Relaxed structures: P4/mmm Sr2Nb5O9(001) on Pnma BaCu2Se2(100)

5 cells of Sr2Nb5O9(001) on 2 of BaCu2Se2(100), with [100] along [010]; the film is strained by +3.9% and +0.9% in the plane and −1.2% along its normal. The learned potential PET-MAD placed the film on the substrate, for up to three pairs of terminations. DFT then relaxed up to 6 Å on each side of the interface, with the rest of the substrate held and the rest of the film rigid, and the same atoms of each slab alone.

The interface (20 Ba, 40 Cu, 25 Nb, 45 O, 40 Se and 10 Sr atoms), relaxed in r2SCAN+rVV10:
180
Lattice="4.1754 0 0 0 21.5032 0 0 0 48" pbc="T T F"
Se 3.13 4.969 6.662
Se 3.13 15.721 6.662
Ba 1.041 7.089 7.495
Ba 1.041 17.84 7.495
Ba 3.131 2.05 7.773
Ba 3.131 12.801 7.773
Se 1.044 10.358 8.227
Se 1.044 21.11 8.227
Cu 3.12 4.954 9.091
Cu 3.12 15.706 9.091
Cu 3.131 9.573 9.293
Cu 3.131 20.325 9.293
Se 1.044 3.571 9.794
Se 1.044 14.322 9.794
Se 3.131 7.217 10.115
Se 3.131 17.969 10.115
Cu 1.043 1.117 10.379
Cu 1.043 11.869 10.379
Cu 1.039 5.888 10.688
Cu 1.039 16.64 10.688
Se 3.13 0.394 11.393
Se 3.13 11.146 11.393
Ba 1.044 8.845 12.204
Ba 1.044 19.597 12.204
Ba 3.131 3.469 12.367
Ba 3.131 14.221 12.367
Se 1.044 5.796 13.149
Se 1.044 16.548 13.149
Cu 3.131 0.466 13.924
Cu 3.131 11.217 13.924
Cu 3.131 6.573 14.139
Cu 3.131 17.325 14.139
Se 1.044 1.822 14.457
Se 1.044 12.573 14.457
Se 3.131 8.93 14.869
Se 3.131 19.681 14.869
Cu 1.044 4.179 15.186
Cu 1.044 14.93 15.186
Cu 1.044 10.286 15.402
Cu 1.044 21.037 15.402
Se 3.131 4.955 16.177
Se 3.131 15.707 16.177
Ba 1.044 7.282 16.959
Ba 1.044 18.034 16.959
Ba 3.131 1.906 17.122
Ba 3.131 12.658 17.122
Se 1.044 10.331 17.904
Se 1.044 21.083 17.904
Cu 3.131 4.91 18.679
Cu 3.131 15.662 18.679
Cu 3.131 9.554 18.895
Cu 3.131 20.306 18.895
Se 1.044 3.554 19.212
Se 1.044 14.306 19.212
Se 3.131 7.198 19.624
Se 3.131 17.949 19.624
Cu 1.044 1.197 19.942
Cu 1.044 11.949 19.942
Cu 1.044 5.842 20.158
Cu 1.044 16.593 20.158
Se 3.131 0.42 20.932
Se 3.131 11.172 20.932
Ba 1.044 8.845 21.714
Ba 1.044 19.597 21.714
Ba 3.131 3.469 21.878
Ba 3.131 14.221 21.878
Se 1.044 5.796 22.66
Se 1.044 16.548 22.66
Cu 3.131 0.466 23.434
Cu 3.131 11.217 23.434
Cu 3.131 6.573 23.65
Cu 3.131 17.325 23.65
Se 1.044 1.822 23.968
Se 1.044 12.573 23.968
Se 3.131 8.93 24.38
Se 3.131 19.681 24.38
Cu 1.043 4.17 24.673
Cu 1.036 14.891 24.743
Cu 1.046 21.003 24.652
Cu 1.046 10.272 24.774
Se 3.13 4.913 25.619
Se 3.12 15.679 25.682
Ba 1.027 7.263 26.394
Ba 1.041 17.99 26.495
Ba 3.157 1.974 26.722
Ba 3.155 12.615 26.713
Se 1.038 10.261 27.312
Se 1.11 21.267 28.045
Cu 3.179 5.045 28.131
Cu 2.792 15.549 28.199
Cu 3.202 20.192 28.42
Cu 3.115 9.898 28.581
Se 1.08 3.921 28.822
Se 3.068 7.378 28.845
Se 1.124 13.913 28.885
Se 3.178 17.849 28.955
Cu 1.008 1.595 29.51
Cu 0.691 16.159 29.49
Cu 0.969 6.421 29.623
Cu 1.019 10.747 29.57
Sr 3.061 12.762 31.344
O 0.876 1.903 31.392
O 0.971 11.003 31.406
Sr 3.058 4.116 31.463
O 0.958 7.111 31.516
O 0.884 15.84 31.504
O 0.934 19.953 31.576
Sr 3.026 21.466 31.628
Sr 3.043 8.658 31.655
Sr 2.97 17.31 31.852
O 0.953 4.404 32.976
O 0.927 13.166 33.112
Nb 0.937 2.191 33.343
O 3.007 2.219 33.278
Nb 0.951 6.386 33.265
O 3.04 6.39 33.265
O 3.041 10.942 33.316
Nb 0.913 15.144 33.284
O 2.994 15.173 33.309
Nb 0.947 10.914 33.353
Nb 0.92 19.515 33.404
O 3.013 19.529 33.408
O 0.95 8.94 33.537
O 0.914 17.535 33.525
O 0.928 0.231 33.628
O 0.918 2.599 35.217
O 0.947 6.545 35.19
O 0.949 11.237 35.239
O 0.91 15.249 35.216
O 0.93 19.692 35.319
Sr 3.017 8.807 35.44
Sr 3.02 0.142 35.459
Sr 3.021 4.518 35.533
Sr 3.02 13.14 35.452
Sr 3.023 17.413 35.494
O 0.931 0.264 37.142
O 3.018 2.413 37.141
O 0.931 4.564 37.142
O 3.018 6.714 37.141
O 0.931 8.865 37.142
O 3.018 11.015 37.141
O 0.931 13.166 37.142
O 3.018 15.315 37.141
O 0.931 17.466 37.142
O 3.018 19.616 37.141
Nb 0.932 2.416 37.313
Nb 0.932 6.716 37.313
Nb 0.932 11.017 37.313
Nb 0.932 15.317 37.313
Nb 0.932 19.618 37.313
O 3.02 0.263 39.205
O 3.02 4.564 39.205
O 3.02 8.865 39.205
O 3.02 13.165 39.205
O 3.02 17.466 39.205
Nb 0.934 0.255 39.319
Nb 3.02 2.414 39.31
Nb 0.934 4.556 39.319
Nb 3.02 6.715 39.31
Nb 0.934 8.856 39.319
Nb 3.02 11.015 39.31
Nb 0.934 13.157 39.319
Nb 3.02 15.316 39.31
Nb 0.934 17.458 39.319
Nb 3.02 19.616 39.31
Nb 0.936 2.423 41.229
Nb 0.936 6.724 41.229
Nb 0.936 11.025 41.229
Nb 0.936 15.325 41.229
Nb 0.936 19.626 41.229
O 0.933 0.263 41.346
O 0.933 4.564 41.346
O 0.933 8.864 41.346
O 0.933 13.165 41.346
O 0.933 17.465 41.346
O 3.018 2.413 41.361
O 3.018 6.714 41.361
O 3.018 11.014 41.361
O 3.018 15.315 41.361
O 3.018 19.616 41.361

The strained slab of P4/mmm Sr2Nb5O9(001) alone (25 Nb, 45 O and 10 Sr atoms), relaxed in r2SCAN+rVV10:
80
Lattice="4.1754 0 0 0 21.5032 0 0 0 23.04" pbc="T T F"
O 0.925 2.663 6.558
O 0.924 6.967 6.558
O 0.924 11.266 6.558
O 0.925 15.57 6.558
O 0.925 19.87 6.558
Sr 3.013 4.271 6.916
Sr 3.013 8.572 6.916
Sr 3.013 12.873 6.918
Sr 3.013 17.176 6.917
Sr 3.013 21.476 6.916
Nb 0.925 2.259 8.445
O 3.013 2.251 8.422
Nb 0.925 6.559 8.444
O 3.012 6.551 8.422
Nb 0.925 10.86 8.445
O 3.012 10.852 8.423
Nb 0.925 15.162 8.445
O 3.012 15.153 8.422
Nb 0.925 19.463 8.445
O 3.013 19.454 8.423
O 0.925 0.26 8.472
O 0.925 4.56 8.468
O 0.925 8.86 8.471
O 0.925 13.162 8.469
O 0.925 17.463 8.47
O 0.925 2.49 10.36
O 0.925 6.788 10.359
O 0.925 11.09 10.359
O 0.925 15.39 10.36
O 0.925 19.692 10.36
Sr 3.013 0.253 10.675
Sr 3.014 4.553 10.676
Sr 3.014 8.855 10.676
Sr 3.014 13.155 10.676
Sr 3.014 17.456 10.676
O 0.925 0.299 12.272
O 3.012 2.448 12.271
O 0.925 4.599 12.272
O 3.012 6.749 12.271
O 0.925 8.9 12.272
O 3.012 11.05 12.271
O 0.925 13.2 12.272
O 3.012 15.35 12.271
O 0.925 17.501 12.272
O 3.012 19.651 12.271
Nb 0.926 2.45 12.444
Nb 0.926 6.751 12.444
Nb 0.926 11.052 12.444
Nb 0.926 15.352 12.444
Nb 0.926 19.653 12.444
O 3.014 0.298 14.335
O 3.014 4.599 14.335
O 3.014 8.899 14.335
O 3.014 13.2 14.335
O 3.014 17.501 14.335
Nb 0.928 0.29 14.449
Nb 3.014 2.449 14.441
Nb 0.928 4.59 14.449
Nb 3.014 6.749 14.441
Nb 0.928 8.891 14.449
Nb 3.014 11.05 14.441
Nb 0.928 13.192 14.449
Nb 3.014 15.351 14.441
Nb 0.928 17.492 14.449
Nb 3.014 19.651 14.441
Nb 0.93 2.458 16.36
Nb 0.93 6.759 16.36
Nb 0.93 11.06 16.36
Nb 0.93 15.36 16.36
Nb 0.93 19.661 16.36
O 0.927 0.298 16.476
O 3.012 2.448 16.491
O 0.927 4.598 16.476
O 3.012 6.748 16.491
O 0.927 8.899 16.476
O 3.012 11.049 16.491
O 0.927 13.2 16.476
O 3.012 15.35 16.491
O 0.927 17.5 16.476
O 3.012 19.65 16.491

The interface (20 Ba, 40 Cu, 25 Nb, 45 O, 40 Se and 10 Sr atoms), relaxed in r2SCAN+rVV10:
180
Lattice="4.1754 0 0 0 21.5032 0 0 0 48" pbc="T T F"
Ba 3.128 3.75 6.708
Ba 3.128 14.502 6.708
Se 1.042 5.989 7.003
Se 1.042 16.741 7.003
Cu 3.128 7.029 7.498
Cu 3.128 17.78 7.498
Cu 3.134 0.568 8.199
Cu 3.134 11.319 8.199
Se 1.043 1.842 8.253
Se 1.043 12.594 8.253
Se 3.13 9.015 8.758
Se 3.13 19.766 8.758
Cu 1.041 4.359 9.039
Cu 1.041 15.11 9.039
Cu 1.045 10.213 9.323
Cu 1.045 20.964 9.323
Se 3.13 4.92 10.11
Se 3.13 15.671 10.11
Ba 1.041 7.297 10.779
Ba 1.041 18.049 10.779
Ba 3.131 1.909 11.148
Ba 3.131 12.661 11.148
Se 1.044 10.331 11.812
Se 1.044 21.083 11.812
Cu 3.131 4.91 12.587
Cu 3.131 15.662 12.587
Cu 3.131 9.554 12.803
Cu 3.131 20.306 12.803
Se 1.044 3.554 13.12
Se 1.044 14.306 13.12
Se 3.131 7.198 13.532
Se 3.131 17.949 13.532
Cu 1.044 1.197 13.85
Cu 1.044 11.949 13.85
Cu 1.044 5.842 14.066
Cu 1.044 16.593 14.066
Se 3.131 0.42 14.84
Se 3.131 11.172 14.84
Ba 1.044 8.845 15.622
Ba 1.044 19.597 15.622
Ba 3.131 3.469 15.786
Ba 3.131 14.221 15.786
Se 1.044 5.796 16.568
Se 1.044 16.548 16.568
Cu 3.131 0.466 17.342
Cu 3.131 11.217 17.342
Cu 3.131 6.573 17.558
Cu 3.131 17.325 17.558
Se 1.044 1.822 17.876
Se 1.044 12.573 17.876
Se 3.131 8.93 18.288
Se 3.131 19.681 18.288
Cu 1.044 4.179 18.605
Cu 1.044 14.93 18.605
Cu 1.044 10.286 18.821
Cu 1.044 21.037 18.821
Se 3.131 4.955 19.596
Se 3.131 15.707 19.596
Ba 1.044 7.282 20.378
Ba 1.044 18.034 20.378
Ba 3.131 1.906 20.541
Ba 3.131 12.658 20.541
Se 1.044 10.331 21.323
Se 1.044 21.083 21.323
Cu 3.131 4.91 22.098
Cu 3.131 15.662 22.098
Cu 3.131 9.554 22.314
Cu 3.131 20.306 22.314
Se 1.044 3.554 22.631
Se 1.044 14.306 22.631
Se 3.131 7.198 23.043
Se 3.131 17.949 23.043
Cu 1.044 1.197 23.36
Cu 1.044 11.949 23.36
Cu 1.044 5.842 23.576
Cu 1.044 16.593 23.576
Se 3.131 0.375 24.163
Se 3.131 11.155 24.345
Ba 1.044 19.567 24.982
Ba 1.044 8.95 25.166
Ba 3.131 3.428 25.349
Ba 3.131 14.105 25.545
Se 1.043 16.57 26.028
Se 1.043 5.849 26.124
Cu 3.131 0.201 26.602
Se 1.044 1.377 26.808
Cu 3.131 6.656 26.941
Cu 3.131 17.261 27.058
Se 1.043 12.077 27.917
Se 3.131 19.661 27.969
Cu 1.043 20.876 27.981
Cu 3.131 11.099 28.322
Se 3.131 8.381 28.64
Cu 1.043 9.669 28.628
Cu 1.043 14.334 28.728
Cu 1.042 2.479 28.809
Se 3.13 3.528 28.842
Se 3.13 15.488 28.87
Ba 1.043 5.738 29.567
Ba 1.043 17.945 29.637
O 3.13 1.107 31.431
O 1.043 3.331 31.444
O 3.13 5.496 31.433
O 3.13 18.234 31.388
O 1.043 20.393 31.352
Nb 3.131 3.217 31.488
O 1.043 7.618 31.46
Nb 3.13 7.744 31.545
O 3.13 9.77 31.5
O 1.042 11.848 31.501
O 3.13 13.916 31.546
O 1.042 16.085 31.506
Nb 3.13 20.522 31.463
Nb 3.13 11.844 31.553
Nb 3.13 15.933 31.572
Nb 3.13 18.314 33.437
Nb 1.043 20.444 33.432
O 1.042 1.097 33.519
Nb 3.13 1.093 33.48
Nb 1.042 3.262 33.494
O 1.042 5.419 33.511
Nb 3.13 5.42 33.471
Nb 1.042 7.574 33.518
Nb 1.042 11.842 33.527
O 1.042 18.29 33.485
O 1.042 9.705 33.604
Nb 3.13 9.719 33.552
O 1.042 13.986 33.625
Nb 3.13 13.984 33.591
Nb 1.042 16.131 33.551
Nb 3.131 20.439 35.444
Nb 3.131 3.25 35.452
Nb 3.131 7.526 35.477
Nb 3.13 11.84 35.503
Nb 3.131 16.16 35.479
O 3.13 1.084 35.638
O 1.043 3.251 35.64
O 3.13 5.397 35.642
O 3.13 18.306 35.614
O 1.043 20.442 35.588
O 1.043 7.543 35.654
O 3.13 9.686 35.688
O 1.043 11.844 35.682
O 3.129 13.994 35.715
O 1.043 16.179 35.679
Sr 1.036 1.153 37.298
Sr 1.036 5.454 37.298
Sr 1.036 9.754 37.298
Sr 1.036 14.055 37.298
Sr 1.036 18.355 37.298
O 3.139 3.197 37.557
O 3.139 7.497 37.557
O 3.139 11.798 37.557
O 3.139 16.099 37.557
O 3.139 20.399 37.557
O 3.139 1.135 39.448
O 3.139 5.436 39.448
O 3.139 9.737 39.448
O 3.139 14.038 39.448
O 3.139 18.338 39.448
O 1.048 3.433 39.494
Nb 3.137 3.408 39.477
O 1.048 7.734 39.494
Nb 3.137 7.709 39.477
O 1.048 12.034 39.494
Nb 3.137 12.009 39.477
O 1.048 16.335 39.494
Nb 3.137 16.31 39.477
O 1.048 20.636 39.494
Nb 3.137 20.611 39.477
Sr 1.053 1.431 41.033
Sr 1.053 5.731 41.033
Sr 1.053 10.032 41.033
Sr 1.053 14.333 41.033
Sr 1.053 18.633 41.033
O 3.136 2.998 41.371
O 3.136 7.299 41.371
O 3.136 11.6 41.371
O 3.136 15.9 41.371
O 3.136 20.201 41.371

The strained slab of P4/mmm Sr2Nb5O9(001) alone (25 Nb, 45 O and 10 Sr atoms), relaxed in r2SCAN+rVV10:
80
Lattice="4.1754 0 0 0 21.5032 0 0 0 23.04" pbc="T T F"
O 3.126 1.052 6.588
O 1.039 3.203 6.574
O 3.127 5.353 6.588
O 1.039 7.503 6.574
O 3.127 9.654 6.588
O 1.039 11.804 6.573
O 3.127 13.954 6.588
O 1.039 16.104 6.573
O 3.127 18.255 6.588
O 1.039 20.405 6.574
Nb 3.127 3.197 6.682
Nb 3.127 7.497 6.682
Nb 3.127 11.798 6.682
Nb 3.127 16.099 6.682
Nb 3.127 20.4 6.682
Nb 3.127 1.057 8.609
Nb 1.039 3.203 8.611
Nb 3.127 5.358 8.609
Nb 1.039 7.503 8.611
Nb 3.127 9.659 8.609
Nb 1.039 11.804 8.611
Nb 3.127 13.959 8.609
Nb 1.039 16.105 8.611
Nb 3.127 18.259 8.609
Nb 1.039 20.406 8.611
O 1.039 1.052 8.686
O 1.039 5.352 8.686
O 1.039 9.653 8.686
O 1.039 13.954 8.686
O 1.039 18.254 8.686
Nb 3.127 3.194 10.593
Nb 3.127 7.495 10.593
Nb 3.127 11.795 10.592
Nb 3.127 16.096 10.593
Nb 3.127 20.397 10.593
O 3.126 1.045 10.777
O 1.04 3.204 10.763
O 3.126 5.346 10.777
O 1.04 7.505 10.763
O 3.126 9.647 10.777
O 1.04 11.805 10.763
O 3.126 13.947 10.777
O 1.04 16.106 10.763
O 3.126 18.248 10.777
O 1.04 20.406 10.763
Sr 1.032 1.106 12.411
Sr 1.032 5.407 12.411
Sr 1.032 9.707 12.411
Sr 1.032 14.008 12.411
Sr 1.032 18.309 12.411
O 3.135 3.15 12.67
O 3.135 7.451 12.67
O 3.135 11.751 12.67
O 3.135 16.052 12.67
O 3.135 20.353 12.67
O 3.135 1.089 14.562
O 1.045 3.386 14.607
Nb 3.133 3.361 14.591
O 3.135 5.389 14.562
O 1.045 7.687 14.607
Nb 3.133 7.662 14.591
O 3.135 9.69 14.562
O 1.045 11.988 14.607
Nb 3.133 11.963 14.591
O 3.135 13.991 14.562
O 1.045 16.288 14.607
Nb 3.133 16.263 14.591
O 3.135 18.291 14.562
O 1.045 20.589 14.607
Nb 3.133 20.564 14.591
Sr 1.049 1.384 16.146
Sr 1.049 5.685 16.146
Sr 1.049 9.985 16.146
Sr 1.049 14.286 16.146
Sr 1.049 18.587 16.146
O 3.132 2.952 16.484
O 3.132 7.252 16.484
O 3.132 11.553 16.484
O 3.132 15.854 16.484
O 3.132 20.154 16.484

The interface (20 Ba, 40 Cu, 25 Nb, 45 O, 40 Se and 10 Sr atoms), relaxed in r2SCAN+rVV10:
180
Lattice="4.1754 0 0 0 21.5032 0 0 0 48" pbc="T T F"
Se 3.13 4.969 6.614
Se 3.13 15.721 6.614
Ba 1.041 7.089 7.447
Ba 1.041 17.84 7.447
Ba 3.131 2.05 7.724
Ba 3.131 12.801 7.724
Se 1.044 10.358 8.179
Se 1.044 21.11 8.179
Cu 3.12 4.954 9.043
Cu 3.12 15.706 9.043
Cu 3.131 9.573 9.244
Cu 3.131 20.325 9.244
Se 1.044 3.571 9.746
Se 1.044 14.322 9.746
Se 3.131 7.217 10.066
Se 3.131 17.969 10.066
Cu 1.043 1.117 10.331
Cu 1.043 11.869 10.331
Cu 1.039 5.888 10.64
Cu 1.039 16.64 10.64
Se 3.13 0.394 11.345
Se 3.13 11.146 11.345
Ba 1.044 8.845 12.155
Ba 1.044 19.597 12.155
Ba 3.131 3.469 12.319
Ba 3.131 14.221 12.319
Se 1.044 5.796 13.101
Se 1.044 16.548 13.101
Cu 3.131 0.466 13.875
Cu 3.131 11.217 13.875
Cu 3.131 6.573 14.091
Cu 3.131 17.325 14.091
Se 1.044 1.822 14.409
Se 1.044 12.573 14.409
Se 3.131 8.93 14.821
Se 3.131 19.681 14.821
Cu 1.044 4.179 15.138
Cu 1.044 14.93 15.138
Cu 1.044 10.286 15.354
Cu 1.044 21.037 15.354
Se 3.131 4.955 16.128
Se 3.131 15.707 16.128
Ba 1.044 7.282 16.911
Ba 1.044 18.034 16.911
Ba 3.131 1.906 17.074
Ba 3.131 12.658 17.074
Se 1.044 10.331 17.856
Se 1.044 21.083 17.856
Cu 3.131 4.91 18.631
Cu 3.131 15.662 18.631
Cu 3.131 9.554 18.846
Cu 3.131 20.306 18.846
Se 1.044 3.554 19.164
Se 1.044 14.306 19.164
Se 3.131 7.198 19.576
Se 3.131 17.949 19.576
Cu 1.044 1.197 19.893
Cu 1.044 11.949 19.893
Cu 1.044 5.842 20.109
Cu 1.044 16.593 20.109
Se 3.131 0.42 20.884
Se 3.131 11.172 20.884
Ba 1.044 8.845 21.666
Ba 1.044 19.597 21.666
Ba 3.131 3.469 21.829
Ba 3.131 14.221 21.829
Se 1.044 5.796 22.611
Se 1.044 16.548 22.611
Cu 3.131 0.466 23.386
Cu 3.131 11.217 23.386
Cu 3.131 6.573 23.602
Cu 3.131 17.325 23.602
Se 1.044 1.822 23.919
Se 1.044 12.573 23.919
Se 3.131 8.93 24.331
Se 3.131 19.681 24.331
Cu 1.049 10.246 24.537
Cu 0.997 4.159 24.67
Cu 1.064 14.886 24.657
Cu 1.05 21.017 24.718
Se 3.073 4.958 25.588
Se 3.152 15.623 25.562
Ba 1.026 17.961 26.339
Ba 0.898 7.328 26.513
Ba 3.174 1.908 26.642
Ba 3.218 12.608 26.781
Se 1.071 21.055 27.338
Cu 2.654 4.793 27.996
Cu 3.307 15.704 28.071
Cu 3.202 20.268 28.22
Se 1.113 10.43 28.285
Se 1.215 14.588 28.662
Se 1.124 3.159 28.782
Cu 3.204 9.386 28.786
Se 2.99 18.024 28.847
Se 2.897 6.992 28.966
Cu 0.521 5.415 29.205
Cu 1.195 12.402 29.544
Cu 0.847 17.014 29.535
Cu 1.372 21.384 29.572
O 3.813 2.098 31.426
Nb 1.717 2.238 31.429
O 1.721 12.722 31.429
O 1.748 21.387 31.373
O 1.816 4.271 31.531
Nb 1.902 6.384 31.543
O 1.772 8.459 31.513
Nb 1.735 10.507 31.522
O 3.821 10.565 31.453
Nb 1.692 14.859 31.505
O 3.781 14.889 31.463
O 1.679 17.021 31.453
Nb 1.846 19.13 31.452
O 3.904 19.215 31.462
O 3.965 6.293 31.569
Nb 1.764 21.378 33.421
Nb 3.858 2.032 33.464
Nb 3.842 10.605 33.494
O 3.825 12.75 33.535
Nb 1.738 12.752 33.492
Nb 3.827 14.902 33.495
Nb 1.743 17.067 33.505
O 3.829 17.062 33.541
Nb 3.831 19.231 33.475
O 3.849 21.381 33.481
Nb 1.778 4.155 33.554
O 3.866 4.173 33.605
Nb 3.858 6.323 33.571
Nb 1.77 8.465 33.558
O 3.859 8.464 33.607
Nb 1.763 1.995 35.456
Nb 1.774 6.31 35.502
Nb 1.756 10.614 35.481
Nb 1.744 14.905 35.464
Nb 1.758 19.221 35.451
O 3.852 1.987 35.626
O 3.844 10.627 35.648
O 1.747 12.758 35.641
O 3.834 14.912 35.646
O 1.745 17.07 35.65
O 3.844 19.237 35.63
O 1.755 21.363 35.597
O 1.768 4.144 35.695
O 3.859 6.313 35.709
O 1.764 8.465 35.695
Sr 3.84 4.221 37.299
Sr 3.84 8.521 37.299
Sr 3.84 12.822 37.299
Sr 3.84 17.123 37.299
Sr 3.84 21.423 37.299
O 1.766 1.964 37.558
O 1.766 6.264 37.558
O 1.766 10.565 37.558
O 1.766 14.866 37.558
O 1.766 19.166 37.558
O 1.766 4.203 39.449
O 1.766 8.504 39.449
O 1.766 12.805 39.449
O 1.766 17.105 39.449
O 1.766 21.406 39.449
Nb 1.765 2.175 39.478
O 3.852 2.2 39.495
Nb 1.765 6.476 39.478
O 3.852 6.501 39.495
Nb 1.765 10.777 39.478
O 3.852 10.801 39.495
Nb 1.765 15.077 39.478
O 3.852 15.102 39.495
Nb 1.765 19.378 39.478
O 3.852 19.403 39.495
Sr 3.856 0.198 41.034
Sr 3.856 4.498 41.034
Sr 3.856 8.799 41.034
Sr 3.856 13.1 41.034
Sr 3.856 17.4 41.034
O 1.764 1.765 41.372
O 1.764 6.066 41.372
O 1.764 10.367 41.372
O 1.764 14.667 41.372
O 1.764 18.968 41.372
